Relaxed surfaces of Li4C3 (C2/m)

Miller indices refer to the conventional cell with roughly a = 6.6 Å, b = 3.8 Å, c = 6.2 Å, beta = 118.1°. A slab's termination, or an adsorbate's site, needn't be the most stable one. Unless it was free, the lattice is the bulk crystal's, which may come from another functional.

A (110) slab (12 C and 16 Li atoms), relaxed in r2SCAN:
28
Lattice="3.7932 0 0 -1.2664 5.6738 0 0 0 25.889" pbc="T T F"
Li 0.306 4.987 7.073
Li 2.226 2.385 7.587
C 2.12 4.435 8.068
C 3.776 0.04 8.157
C 0.388 1.299 8.265
Li 0.372 3.302 8.892
Li 2.118 0.552 9.315
Li 2.304 4.262 10.208
Li 0.286 1.519 10.672
C 0.257 3.55 11.244
C 0.639 4.821 11.355
C 2.287 0.419 11.464
Li 2.24 2.455 12.023
Li -1.009 5.425 12.505
Li 0.395 3.379 13.384
Li 2.206 0.675 13.866
C 2.16 2.71 14.425
C 2.541 3.983 14.534
C -0.87 5.254 14.645
Li 0.367 1.611 15.217
Li 0.876 4.542 15.681
Li 2.328 2.577 16.574
Li -0.985 5.501 16.997
C 0.265 1.831 17.624
C 0.67 3.089 17.732
C 1.06 4.369 17.821
Li 2.22 0.744 18.302
Li 2.874 3.816 18.816

A (20-1) slab (12 C and 16 Li atoms), relaxed in r2SCAN:
28
Lattice="3.8009 0 0 -1.9004 5.4941 0 0 0 26.7452" pbc="T T F"
Li 1.902 0.943 7.139
C 0.001 1.273 8.008
Li 0.001 3.286 7.962
C 1.9 5.486 8.392
C 1.898 4.266 8.928
Li 1.901 2.191 9.151
Li -0.001 4.769 9.865
Li 0.002 0.993 10.267
Li 1.9 3.574 11.133
C 1.903 1.446 11.214
C 1.901 0.219 11.733
Li -0.001 2.375 12.343
C -0.002 4.487 12.257
Li 1.899 4.939 13.17
Li 1.901 1.206 13.575
Li 0.001 3.77 14.402
C 0.002 1.658 14.488
C -0.001 0.432 15.012
C 1.898 4.699 15.532
Li 1.901 2.571 15.613
Li -0.002 5.152 16.478
Li 0.001 1.376 16.88
Li 1.9 3.954 17.594
C 1.903 1.879 17.818
C 1.901 0.659 18.353
C -0.001 4.872 18.737
Li -0.001 2.859 18.783
Li 1.899 5.202 19.607

A (100) slab (12 C and 16 Li atoms), relaxed in r2SCAN:
28
Lattice="3.8009 0 0 0 6.2111 0 0 0 25.2216" pbc="T T F"
Li 0 3.136 7.323
Li 1.9 0.759 7.482
C 0 0.019 8.235
C 0 4.917 8.247
C 0 1.364 8.33
Li 1.9 4.648 8.996
Li 0 3.155 9.641
Li 1.9 1.533 9.875
Li 0 5.997 10.315
C 1.9 3.352 10.97
C 1.9 4.679 11.139
C 1.9 5.991 11.348
Li 0 3.257 12.019
Li 1.9 1.609 12.393
Li 0 6.183 12.828
Li 1.9 4.536 13.203
C 0 1.802 13.873
C 0 3.114 14.082
C 0 4.441 14.251
Li 1.9 1.796 14.906
Li 0 0.049 15.347
Li 1.9 4.638 15.581
Li 0 3.145 16.225
C 1.9 0.218 16.892
C 1.9 1.563 16.987
C 1.9 2.875 16.975
Li 0 0.823 17.739
Li 1.9 4.657 17.899
